Relaxed structures from a DFT study of these cases:
- tricarbonyl(trimethylenemethane)ruthenium adsorbed on a full inhibitor layer of aniline (bound by aniline → C6H6N* + ½ H2; 4.5 per nm²) on bare TiN(100)
- the reaction Ru(tmm)(CO)3 → Ru(tmm)(CO)2* + CO* (Ru(tmm)(CO)3 = tricarbonyl(trimethylenemethane)ruthenium) at a full inhibitor layer of aniline (bound by aniline → C6H6N* + ½ H2; 4.5 per nm²) on bare TiN(100)
- the reaction [C6H6N]* + Ru(tmm)(CO)3 → [C6H6N]Ru(tmm)(CO)2* + CO (Ru(tmm)(CO)3 = tricarbonyl(trimethylenemethane)ruthenium) at a full inhibitor layer of aniline (bound by aniline → C6H6N* + ½ H2; 4.5 per nm²) on bare TiN(100)
- tricarbonyl(trimethylenemethane)ruthenium adsorbed on a full inhibitor layer of aniline (bound by aniline → C6H6N* + ½ H2; 4.5 per nm²), less one molecule per cell, on bare TiN(100)
- the reaction Ru(tmm)(CO)3 → Ru(tmm)(CO)2* + CO* (Ru(tmm)(CO)3 = tricarbonyl(trimethylenemethane)ruthenium) at a full inhibitor layer of aniline (bound by aniline → C6H6N* + ½ H2; 4.5 per nm²), less one molecule per cell, on bare TiN(100)
- the reaction [C6H6N]* + Ru(tmm)(CO)3 → [C6H6N]Ru(tmm)(CO)2* + CO (Ru(tmm)(CO)3 = tricarbonyl(trimethylenemethane)ruthenium) at a full inhibitor layer of aniline (bound by aniline → C6H6N* + ½ H2; 4.5 per nm²), less one molecule per cell, on bare TiN(100)

They can include metastable forms and reference structures, such as a clean host or a free molecule. Learned potentials proposed many of the starting structures, and made any amorphous part.

A slab (C55H54N88O3RuTi80), relaxed in r2SCAN+rVV10 with the first 80 atoms held:
281
Lattice="13.3585 0 0 0 13.3585 0 0 0 30" pbc="T T F"
N 0 0 6
N 6.679 0 6
Ti 4.676 0.668 6
Ti 11.355 0.668 6
N 2.672 1.336 6
N 9.351 1.336 6
Ti 0.668 2.004 6
Ti 7.347 2.004 6
N 5.343 2.672 6
N 12.023 2.672 6
Ti 3.34 3.34 6
Ti 10.019 3.34 6
N 1.336 4.008 6
N 8.015 4.008 6
Ti 6.011 4.676 6
Ti 12.691 4.676 6
N 4.008 5.343 6
N 10.687 5.343 6
Ti 2.004 6.011 6
Ti 8.683 6.011 6
N 0 6.679 6
N 6.679 6.679 6
Ti 4.676 7.347 6
Ti 11.355 7.347 6
N 2.672 8.015 6
N 9.351 8.015 6
Ti 0.668 8.683 6
Ti 7.347 8.683 6
N 5.343 9.351 6
N 12.023 9.351 6
Ti 3.34 10.019 6
Ti 10.019 10.019 6
N 1.336 10.687 6
N 8.015 10.687 6
Ti 6.011 11.355 6
Ti 12.691 11.355 6
N 4.008 12.023 6
N 10.687 12.023 6
Ti 2.004 12.691 6
Ti 8.683 12.691 6
Ti 0 0 8.112
Ti 6.679 0 8.112
N 4.676 0.668 8.112
N 11.355 0.668 8.112
Ti 2.672 1.336 8.112
Ti 9.351 1.336 8.112
N 0.668 2.004 8.112
N 7.347 2.004 8.112
Ti 5.343 2.672 8.112
Ti 12.023 2.672 8.112
N 3.34 3.34 8.112
N 10.019 3.34 8.112
Ti 1.336 4.008 8.112
Ti 8.015 4.008 8.112
N 6.011 4.676 8.112
N 12.691 4.676 8.112
Ti 4.008 5.343 8.112
Ti 10.687 5.343 8.112
N 2.004 6.011 8.112
N 8.683 6.011 8.112
Ti 0 6.679 8.112
Ti 6.679 6.679 8.112
N 4.676 7.347 8.112
N 11.355 7.347 8.112
Ti 2.672 8.015 8.112
Ti 9.351 8.015 8.112
N 0.668 8.683 8.112
N 7.347 8.683 8.112
Ti 5.343 9.351 8.112
Ti 12.023 9.351 8.112
N 3.34 10.019 8.112
N 10.019 10.019 8.112
Ti 1.336 10.687 8.112
Ti 8.015 10.687 8.112
N 6.011 11.355 8.112
N 12.691 11.355 8.112
Ti 4.008 12.023 8.112
Ti 10.687 12.023 8.112
N 2.004 12.691 8.112
N 8.683 12.691 8.112
Ti 4.7 0.651 10.222
Ti 11.379 0.651 10.221
N 2.678 1.329 10.238
N 9.357 1.329 10.236
Ti 0.67 2.003 10.231
Ti 7.349 2.003 10.231
N 5.338 2.678 10.241
N 12.017 2.678 10.242
Ti 3.311 3.355 10.223
Ti 9.991 3.355 10.222
Ti 6.056 4.686 10.229
Ti 12.736 4.686 10.23
N 4.008 5.343 10.25
N 10.687 5.343 10.249
Ti 1.961 6.004 10.222
Ti 8.641 6.004 10.221
Ti 4.7 7.33 10.222
Ti 11.379 7.33 10.221
N 2.678 8.008 10.238
N 9.358 8.009 10.237
Ti 0.671 8.682 10.231
Ti 7.35 8.683 10.23
N 5.338 9.357 10.242
N 12.018 9.357 10.241
Ti 3.312 10.033 10.222
Ti 9.991 10.034 10.221
Ti 6.056 11.366 10.23
Ti 12.735 11.366 10.229
N 4.007 12.022 10.248
N 10.687 12.022 10.248
Ti 1.961 12.684 10.221
Ti 8.64 12.684 10.221
N 6.677 0.006 10.259
N 13.356 0.006 10.258
N 1.339 4.002 10.256
N 8.018 4.001 10.255
N 6.677 6.686 10.258
N 13.356 6.685 10.259
N 1.339 10.681 10.255
N 8.018 10.681 10.254
Ti 2.663 1.341 12.225
Ti 9.343 1.341 12.222
Ti 5.351 2.663 12.224
Ti 12.031 2.663 12.225
Ti 4.003 5.346 12.241
Ti 10.68 5.345 12.239
Ti 2.663 8.021 12.225
Ti 9.343 8.022 12.225
Ti 5.353 9.342 12.224
Ti 12.032 9.342 12.224
Ti 4.001 12.024 12.238
Ti 10.681 12.024 12.238
N 4.646 0.668 12.327
N 11.325 0.668 12.326
N 0.671 2.006 12.331
N 7.349 2.005 12.332
N 3.361 3.331 12.336
N 10.04 3.331 12.337
N 6.006 4.678 12.34
N 12.685 4.679 12.342
N 2.016 6.015 12.326
N 8.696 6.015 12.324
N 4.647 7.348 12.328
N 11.325 7.348 12.326
N 0.671 8.685 12.331
N 7.352 8.687 12.328
N 3.361 10.01 12.335
N 10.041 10.011 12.333
N 6.006 11.358 12.34
N 12.684 11.359 12.34
N 2.015 12.696 12.324
N 8.694 12.696 12.325
Ti 1.371 4.002 12.536
Ti 8.047 4.001 12.534
Ti 6.655 6.668 12.516
Ti 13.33 6.667 12.524
Ti 1.369 10.683 12.534
Ti 8.05 10.683 12.534
Ti 6.649 13.348 12.525
Ti 13.329 13.348 12.52
H 9.48 1.731 14.438
H 2.895 1.769 14.441
H 2.827 8.433 14.438
H 9.57 8.446 14.431
N 6.579 0.171 14.496
N 13.262 0.178 14.489
N 1.436 4.035 14.502
N 8.104 4.044 14.501
N 6.604 6.864 14.481
N 13.259 6.852 14.489
N 1.43 10.733 14.496
N 8.123 10.721 14.496
H 5.191 4.592 14.616
H 11.847 4.573 14.61
H 5.14 11.269 14.581
H 11.826 11.271 14.611
H 0.461 0.983 14.772
H 7.133 0.975 14.787
H 1.04 4.917 14.825
H 7.723 4.936 14.816
H 0.454 7.659 14.774
H 7.166 7.666 14.762
H 1.05 11.625 14.812
H 7.733 11.604 14.821
C 2.485 2.034 15.414
C 9.127 2.035 15.421
C 2.436 8.716 15.413
C 9.159 8.711 15.404
C 11.896 5.125 15.545
C 5.208 5.168 15.537
C 5.208 11.795 15.529
C 11.884 11.821 15.545
C 1.767 3.238 15.565
C 8.443 3.259 15.569
C 12.616 6.335 15.592
C 5.933 6.375 15.579
C 1.748 9.936 15.562
C 8.451 9.919 15.558
C 5.946 12.994 15.596
C 12.616 13.024 15.592
H 3.342 0.3 16.332
H 9.978 0.3 16.34
H 3.255 6.968 16.33
H 9.992 6.964 16.316
C 2.799 1.223 16.496
C 9.463 1.239 16.505
C 2.738 7.904 16.496
C 9.46 7.892 16.483
H 10.857 3.614 16.642
H 4.109 3.701 16.637
H 4.159 10.27 16.598
H 10.834 10.318 16.646
C 11.359 4.57 16.698
C 4.622 4.652 16.684
C 4.678 11.216 16.673
C 11.348 11.269 16.701
C 12.729 0.312 16.839
C 12.717 6.986 16.839
C 6.008 7.054 16.812
C 6.075 0.249 16.86
H 6.619 1.185 16.934
H 13.262 1.254 16.892
C 1.415 3.605 16.884
C 8.142 3.659 16.891
H 13.24 7.934 16.893
H 6.545 7.994 16.86
C 1.412 10.318 16.88
C 8.102 10.286 16.876
H 0.885 4.538 17.042
H 7.58 11.223 17.036
H 0.902 11.262 17.036
H 7.64 4.609 17.051
C 2.432 1.601 17.782
C 9.158 1.655 17.796
C 2.392 8.298 17.783
C 9.096 8.27 17.77
C 11.488 5.214 17.925
C 4.707 5.334 17.893
C 5.406 6.538 17.946
C 4.836 11.822 17.914
C 11.492 11.907 17.928
C 1.749 2.804 17.962
C 8.508 2.875 17.971
C 12.167 6.429 17.981
C 1.736 9.516 17.961
C 8.427 9.479 17.953
C 5.535 13.025 17.994
C 12.182 13.116 17.983
H 2.677 0.964 18.623
H 9.432 1.038 18.643
H 9.328 7.627 18.609
H 2.629 7.664 18.628
H 11.062 4.773 18.818
H 4.23 4.932 18.775
H 4.422 11.359 18.802
H 11.073 11.463 18.823
H 12.296 0.28 18.927
H 12.267 6.956 18.923
H 5.475 7.09 18.877
H 5.661 0.159 18.952
H 1.459 3.122 18.958
H 8.291 3.234 18.971
H 1.463 9.845 18.958
H 8.142 9.796 18.95
H 5.99 2.632 19.207
H 4.245 2.782 19.746
C 5.286 2.681 20.029
O 8.021 5.668 20.126
C 7.224 5.079 20.7
H 7.732 1.996 20.86
C 5.604 2.049 21.271
O 3.631 6.055 21.33
C 4.5 5.324 21.478
C 6.985 2.087 21.639
Ru 5.924 4.067 21.674
H 3.634 2.417 22.103
C 4.687 2.317 22.336
H 7.273 1.73 22.62
H 4.923 1.962 23.331
C 6.489 4.621 23.416
O 6.827 4.911 24.47

A slab (C55H54N88O3RuTi80), relaxed in r2SCAN+rVV10 with the first 80 atoms held:
281
Lattice="13.3585 0 0 0 13.3585 0 0 0 30" pbc="T T F"
N 0 0 6
N 6.679 0 6
Ti 4.676 0.668 6
Ti 11.355 0.668 6
N 2.672 1.336 6
N 9.351 1.336 6
Ti 0.668 2.004 6
Ti 7.347 2.004 6
N 5.343 2.672 6
N 12.023 2.672 6
Ti 3.34 3.34 6
Ti 10.019 3.34 6
N 1.336 4.008 6
N 8.015 4.008 6
Ti 6.011 4.676 6
Ti 12.691 4.676 6
N 4.008 5.343 6
N 10.687 5.343 6
Ti 2.004 6.011 6
Ti 8.683 6.011 6
N 0 6.679 6
N 6.679 6.679 6
Ti 4.676 7.347 6
Ti 11.355 7.347 6
N 2.672 8.015 6
N 9.351 8.015 6
Ti 0.668 8.683 6
Ti 7.347 8.683 6
N 5.343 9.351 6
N 12.023 9.351 6
Ti 3.34 10.019 6
Ti 10.019 10.019 6
N 1.336 10.687 6
N 8.015 10.687 6
Ti 6.011 11.355 6
Ti 12.691 11.355 6
N 4.008 12.023 6
N 10.687 12.023 6
Ti 2.004 12.691 6
Ti 8.683 12.691 6
Ti 0 0 8.112
Ti 6.679 0 8.112
N 4.676 0.668 8.112
N 11.355 0.668 8.112
Ti 2.672 1.336 8.112
Ti 9.351 1.336 8.112
N 0.668 2.004 8.112
N 7.347 2.004 8.112
Ti 5.343 2.672 8.112
Ti 12.023 2.672 8.112
N 3.34 3.34 8.112
N 10.019 3.34 8.112
Ti 1.336 4.008 8.112
Ti 8.015 4.008 8.112
N 6.011 4.676 8.112
N 12.691 4.676 8.112
Ti 4.008 5.343 8.112
Ti 10.687 5.343 8.112
N 2.004 6.011 8.112
N 8.683 6.011 8.112
Ti 0 6.679 8.112
Ti 6.679 6.679 8.112
N 4.676 7.347 8.112
N 11.355 7.347 8.112
Ti 2.672 8.015 8.112
Ti 9.351 8.015 8.112
N 0.668 8.683 8.112
N 7.347 8.683 8.112
Ti 5.343 9.351 8.112
Ti 12.023 9.351 8.112
N 3.34 10.019 8.112
N 10.019 10.019 8.112
Ti 1.336 10.687 8.112
Ti 8.015 10.687 8.112
N 6.011 11.355 8.112
N 12.691 11.355 8.112
Ti 4.008 12.023 8.112
Ti 10.687 12.023 8.112
N 2.004 12.691 8.112
N 8.683 12.691 8.112
Ti 4.699 0.651 10.222
Ti 11.379 0.651 10.221
N 2.678 1.329 10.238
N 9.357 1.329 10.237
Ti 0.67 2.003 10.232
Ti 7.349 2.002 10.232
N 5.338 2.677 10.241
N 12.017 2.678 10.242
Ti 3.311 3.355 10.223
Ti 9.991 3.354 10.223
Ti 6.056 4.686 10.23
Ti 12.736 4.686 10.23
N 4.008 5.343 10.25
N 10.687 5.343 10.249
Ti 1.961 6.004 10.222
Ti 8.641 6.004 10.221
Ti 4.7 7.33 10.222
Ti 11.379 7.33 10.222
N 2.678 8.009 10.238
N 9.358 8.009 10.237
Ti 0.671 8.682 10.232
Ti 7.35 8.683 10.231
N 5.338 9.357 10.242
N 12.018 9.357 10.241
Ti 3.312 10.033 10.223
Ti 9.991 10.034 10.222
Ti 6.056 11.366 10.23
Ti 12.735 11.366 10.229
N 4.007 12.022 10.248
N 10.687 12.022 10.248
Ti 1.961 12.684 10.221
Ti 8.64 12.684 10.221
N 6.676 0.006 10.259
N 13.356 0.006 10.259
N 1.339 4.002 10.256
N 8.018 4.001 10.255
N 6.677 6.685 10.258
N 13.356 6.685 10.259
N 1.339 10.681 10.255
N 8.018 10.681 10.255
Ti 2.663 1.341 12.225
Ti 9.342 1.341 12.223
Ti 5.352 2.663 12.224
Ti 12.031 2.663 12.225
Ti 4.003 5.346 12.24
Ti 10.68 5.345 12.239
Ti 2.663 8.022 12.225
Ti 9.343 8.022 12.225
Ti 5.354 9.342 12.224
Ti 12.032 9.342 12.224
Ti 4.001 12.024 12.238
Ti 10.681 12.024 12.238
N 4.646 0.668 12.327
N 11.325 0.668 12.326
N 0.671 2.006 12.331
N 7.349 2.005 12.332
N 3.361 3.332 12.335
N 10.04 3.331 12.336
N 6.005 4.678 12.341
N 12.685 4.679 12.342
N 2.016 6.016 12.326
N 8.696 6.015 12.324
N 4.647 7.348 12.328
N 11.325 7.348 12.326
N 0.671 8.685 12.331
N 7.352 8.687 12.327
N 3.361 10.011 12.335
N 10.041 10.011 12.333
N 6.006 11.358 12.34
N 12.684 11.359 12.34
N 2.015 12.695 12.324
N 8.694 12.696 12.325
Ti 1.371 4.002 12.536
Ti 8.047 4.001 12.533
Ti 6.654 6.668 12.517
Ti 13.33 6.667 12.523
Ti 1.369 10.683 12.533
Ti 8.05 10.683 12.534
Ti 6.649 13.348 12.524
Ti 13.329 13.348 12.519
H 9.5 1.741 14.43
H 2.904 1.774 14.439
H 2.835 8.437 14.437
H 9.572 8.447 14.431
N 6.581 0.17 14.495
N 13.265 0.18 14.488
N 1.436 4.035 14.502
N 8.103 4.042 14.5
N 6.605 6.865 14.482
N 13.261 6.853 14.489
N 1.43 10.732 14.495
N 8.123 10.72 14.496
H 5.182 4.598 14.626
H 11.841 4.578 14.609
H 5.135 11.271 14.58
H 11.823 11.275 14.608
H 0.466 0.983 14.771
H 7.138 0.973 14.786
H 1.038 4.915 14.825
H 7.718 4.931 14.818
H 0.458 7.659 14.774
H 7.17 7.666 14.76
H 1.048 11.623 14.812
H 7.731 11.603 14.82
C 2.492 2.037 15.413
C 9.137 2.035 15.413
C 2.442 8.718 15.413
C 9.162 8.712 15.405
C 11.894 5.128 15.544
C 5.207 5.175 15.546
C 5.208 11.796 15.528
C 11.885 11.823 15.544
C 1.77 3.238 15.564
C 8.445 3.254 15.565
C 12.618 6.335 15.593
C 5.937 6.379 15.583
C 1.75 9.936 15.561
C 8.454 9.92 15.558
C 5.95 12.992 15.596
C 12.621 13.024 15.592
H 3.355 0.306 16.33
H 9.996 0.3 16.324
H 3.268 6.973 16.33
H 10.001 6.969 16.319
C 2.809 1.227 16.494
C 9.475 1.235 16.493
C 2.747 7.908 16.495
C 9.468 7.897 16.485
H 10.851 3.619 16.64
H 4.158 10.272 16.598
H 10.834 10.32 16.644
H 4.106 3.715 16.654
C 11.357 4.573 16.698
C 4.624 4.663 16.697
C 4.68 11.216 16.673
C 11.351 11.269 16.7
C 12.738 0.309 16.84
C 12.724 6.982 16.84
C 6.02 7.059 16.815
C 6.084 0.244 16.861
H 6.632 1.177 16.934
H 13.274 1.249 16.894
C 1.416 3.603 16.883
C 8.139 3.645 16.888
H 13.251 7.928 16.895
H 6.561 7.998 16.859
C 1.412 10.316 16.879
C 8.106 10.289 16.877
H 0.881 4.533 17.041
H 7.582 11.225 17.035
H 0.899 11.259 17.035
H 7.632 4.592 17.052
C 2.44 1.603 17.781
C 9.164 1.642 17.785
C 2.4 8.301 17.783
C 9.106 8.276 17.772
C 11.491 5.213 17.925
C 4.718 5.347 17.904
C 4.843 11.819 17.915
C 11.499 11.905 17.928
C 1.752 2.803 17.961
C 8.508 2.859 17.965
C 12.175 6.426 17.982
C 5.423 6.547 17.953
C 1.74 9.516 17.96
C 8.435 9.485 17.954
C 5.546 13.019 17.995
C 12.192 13.112 17.984
H 2.687 0.966 18.621
H 9.44 1.023 18.63
H 9.342 7.637 18.612
H 2.641 7.668 18.628
H 11.065 4.772 18.818
H 4.244 4.948 18.791
H 4.432 11.355 18.803
H 11.081 11.459 18.823
H 12.31 0.273 18.929
H 12.28 6.95 18.926
H 5.499 7.1 18.883
H 5.678 0.15 18.953
H 1.46 3.119 18.957
H 8.286 3.21 18.966
H 1.466 9.844 18.957
H 8.151 9.803 18.951
H 5.946 2.634 19.174
H 4.221 2.805 19.768
C 5.268 2.681 20.017
O 8.05 5.643 20.104
C 7.267 5.041 20.684
H 7.722 1.931 20.764
C 5.608 2.018 21.237
O 3.712 6.053 21.42
C 4.574 5.307 21.531
C 7 2.022 21.565
Ru 5.98 4.021 21.668
H 3.671 2.406 22.133
C 4.728 2.283 22.333
H 7.309 1.639 22.53
H 4.986 1.906 23.314
C 6.608 4.528 23.404
O 6.976 4.79 24.455

A slab (C49H48N87O3RuTi80), relaxed in r2SCAN+rVV10 with the first 80 atoms held:
268
Lattice="13.3585 0 0 0 13.3585 0 0 0 30" pbc="T T F"
N 0 0 6
N 6.679 0 6
Ti 4.676 0.668 6
Ti 11.355 0.668 6
N 2.672 1.336 6
N 9.351 1.336 6
Ti 0.668 2.004 6
Ti 7.347 2.004 6
N 5.343 2.672 6
N 12.023 2.672 6
Ti 3.34 3.34 6
Ti 10.019 3.34 6
N 1.336 4.008 6
N 8.015 4.008 6
Ti 6.011 4.676 6
Ti 12.691 4.676 6
N 4.008 5.343 6
N 10.687 5.343 6
Ti 2.004 6.011 6
Ti 8.683 6.011 6
N 0 6.679 6
N 6.679 6.679 6
Ti 4.676 7.347 6
Ti 11.355 7.347 6
N 2.672 8.015 6
N 9.351 8.015 6
Ti 0.668 8.683 6
Ti 7.347 8.683 6
N 5.343 9.351 6
N 12.023 9.351 6
Ti 3.34 10.019 6
Ti 10.019 10.019 6
N 1.336 10.687 6
N 8.015 10.687 6
Ti 6.011 11.355 6
Ti 12.691 11.355 6
N 4.008 12.023 6
N 10.687 12.023 6
Ti 2.004 12.691 6
Ti 8.683 12.691 6
Ti 0 0 8.112
Ti 6.679 0 8.112
N 4.676 0.668 8.112
N 11.355 0.668 8.112
Ti 2.672 1.336 8.112
Ti 9.351 1.336 8.112
N 0.668 2.004 8.112
N 7.347 2.004 8.112
Ti 5.343 2.672 8.112
Ti 12.023 2.672 8.112
N 3.34 3.34 8.112
N 10.019 3.34 8.112
Ti 1.336 4.008 8.112
Ti 8.015 4.008 8.112
N 6.011 4.676 8.112
N 12.691 4.676 8.112
Ti 4.008 5.343 8.112
Ti 10.687 5.343 8.112
N 2.004 6.011 8.112
N 8.683 6.011 8.112
Ti 0 6.679 8.112
Ti 6.679 6.679 8.112
N 4.676 7.347 8.112
N 11.355 7.347 8.112
Ti 2.672 8.015 8.112
Ti 9.351 8.015 8.112
N 0.668 8.683 8.112
N 7.347 8.683 8.112
Ti 5.343 9.351 8.112
Ti 12.023 9.351 8.112
N 3.34 10.019 8.112
N 10.019 10.019 8.112
Ti 1.336 10.687 8.112
Ti 8.015 10.687 8.112
N 6.011 11.355 8.112
N 12.691 11.355 8.112
Ti 4.008 12.023 8.112
Ti 10.687 12.023 8.112
N 2.004 12.691 8.112
N 8.683 12.691 8.112
N 13.354 0.003 10.239
Ti 4.689 0.655 10.217
Ti 11.349 0.658 10.24
N 2.675 1.33 10.239
N 9.355 1.332 10.239
Ti 0.678 2.014 10.212
Ti 7.36 1.995 10.23
N 5.34 2.678 10.239
N 12.015 2.678 10.239
Ti 3.308 3.354 10.226
Ti 9.985 3.359 10.231
Ti 6.056 4.687 10.228
Ti 12.727 4.69 10.228
N 4.007 5.341 10.235
N 10.687 5.348 10.248
Ti 1.959 6.005 10.233
Ti 8.645 6.012 10.225
Ti 4.704 7.328 10.222
Ti 11.392 7.335 10.243
N 2.68 8.008 10.242
N 9.361 8.008 10.242
Ti 0.67 8.683 10.226
Ti 7.35 8.679 10.238
N 5.337 9.358 10.245
N 12.016 9.353 10.244
Ti 3.306 10.034 10.228
Ti 9.985 10.032 10.217
Ti 12.737 11.341 10.226
Ti 6.054 11.367 10.231
N 4.012 12.02 10.245
N 10.689 12.02 10.241
Ti 1.983 12.679 10.225
Ti 8.647 12.684 10.226
N 6.675 0.005 10.26
N 1.334 4.006 10.254
N 8.016 4.006 10.257
N -0.001 6.686 10.265
N 6.679 6.685 10.262
N 1.34 10.682 10.255
N 8.014 10.681 10.258
Ti 5.346 2.66 12.214
Ti 12.024 2.654 12.216
Ti 4.012 5.324 12.237
Ti 10.697 5.354 12.244
Ti 2.669 8.024 12.228
Ti 9.345 8.02 12.232
Ti 5.354 9.356 12.231
Ti 12.037 9.358 12.237
Ti 3.99 12.034 12.237
Ti 10.691 12.015 12.225
N 4.646 0.671 12.324
Ti 2.66 1.348 12.251
Ti 9.358 1.341 12.266
N 0.662 1.984 12.287
N 7.343 2.006 12.29
N 3.347 3.34 12.337
N 10.026 3.34 12.334
N 12.672 4.673 12.329
N 2.019 6.007 12.329
N 8.696 6.024 12.34
N 4.651 7.357 12.312
N 0.674 8.693 12.3
N 7.349 8.688 12.338
N 10.032 10.009 12.311
N 2.011 12.701 12.331
N 8.699 12.684 12.322
Ti 0.001 13.353 12.268
N 11.357 0.666 12.371
N 6.002 4.666 12.352
N 11.361 7.354 12.399
N 3.35 10.018 12.358
N 6.003 11.366 12.359
N 12.688 11.356 12.352
Ti 1.325 3.985 12.466
Ti 8.034 4.014 12.511
Ti 6.635 6.687 12.528
Ti 8.044 10.683 12.537
Ti 6.656 13.355 12.49
Ti 0.005 6.705 12.567
Ti 1.362 10.671 12.552
H 3.175 2.105 14.278
H 3.919 5.889 14.27
H 10.657 4.37 14.374
N 6.68 0.359 14.454
N 1.092 3.772 14.466
N 7.996 3.942 14.51
N 0.353 6.695 14.52
N 6.484 6.778 14.495
H 9.371 8.341 14.476
N 1.345 10.692 14.519
N 8.088 10.711 14.518
H 7.176 1.233 14.604
O 9.424 1.317 14.584
H 1.182 6.118 14.646
H 3.21 8.725 14.621
O 0.004 0.266 14.652
H 0.339 4.349 14.832
H 0.696 11.415 14.811
H 5.249 11.493 14.822
H 7.715 11.6 14.843
H 7.04 3.906 14.86
H 7.288 7.237 14.921
O 11.135 10.75 14.921
H 11.846 8.526 14.977
C 2.51 1.912 15.121
C 4.437 5.649 15.198
C 1.466 2.826 15.379
C 10.227 4.43 15.369
C 8.953 8.628 15.44
C 12.606 0.272 15.527
C 9.979 0.794 15.45
C 5.699 6.216 15.463
C 8.858 4.146 15.553
C 2.855 9.087 15.584
C 8.324 9.88 15.58
C 1.906 10.124 15.637
C 6.179 13.26 15.642
C 13.325 7.186 15.747
C 11.062 11.619 15.662
C 5.421 12.077 15.723
H 3.651 0.238 15.793
H 2.74 4.607 15.923
C 12.332 8.162 15.874
C 2.856 0.929 16.033
C 3.7 5.018 16.186
H 12.085 5.006 16.245
C 11.057 4.73 16.438
H 9.664 6.839 16.36
C 9.164 7.785 16.517
Ru 11.124 13.244 16.647
C 0.867 2.755 16.655
H 4.103 7.741 16.675
C 3.373 8.534 16.745
C 6.421 0.607 16.841
H 7.003 1.524 16.796
C 6.112 6.194 16.813
H 0.096 3.473 16.912
C 8.408 4.093 16.892
H 1.351 5.963 16.861
C 0.556 6.698 16.932
C 7.975 10.257 16.895
C 1.524 10.578 16.917
C 4.933 11.631 16.939
H 4.37 10.712 16.974
H 0.794 11.38 16.98
H 7.368 3.851 17.076
H 7.046 6.672 17.07
C 11.959 8.638 17.12
H 7.526 11.23 17.053
H 11.188 9.395 17.191
C 2.227 0.848 17.268
C 4.16 4.947 17.494
C 1.262 1.802 17.58
C 10.577 4.741 17.741
C 5.363 5.577 17.799
C 8.771 8.162 17.797
H 2.524 0.089 17.981
C 9.242 4.399 17.954
C 2.977 8.991 17.996
C 8.184 9.411 17.971
C 5.923 0.153 18.051
C 2.045 10.022 18.07
C 5.176 12.338 18.112
C 0.15 7.151 18.174
C 11.123 1.363 18.339
H 10.24 1.989 18.335
H 3.575 4.443 18.253
C 12.526 8.13 18.282
H 12.07 1.873 18.438
C 9.77 12.735 18.376
H 8.856 13.318 18.374
H 9.66 11.666 18.5
C 12.162 12.545 18.517
H 0.814 1.808 18.568
H 11.228 5.012 18.563
H 8.947 7.499 18.635
H 13.145 12.987 18.621
H 12.094 11.473 18.668
C 11.004 13.355 18.734
H 5.733 5.585 18.819
H 3.388 8.545 18.893
H 6.116 0.726 18.952
H 8.84 4.378 18.962
H 7.881 9.738 18.961
H 1.715 10.393 19.035
H 0.626 6.753 19.064
H 4.787 11.975 19.056
H 12.212 8.495 19.253
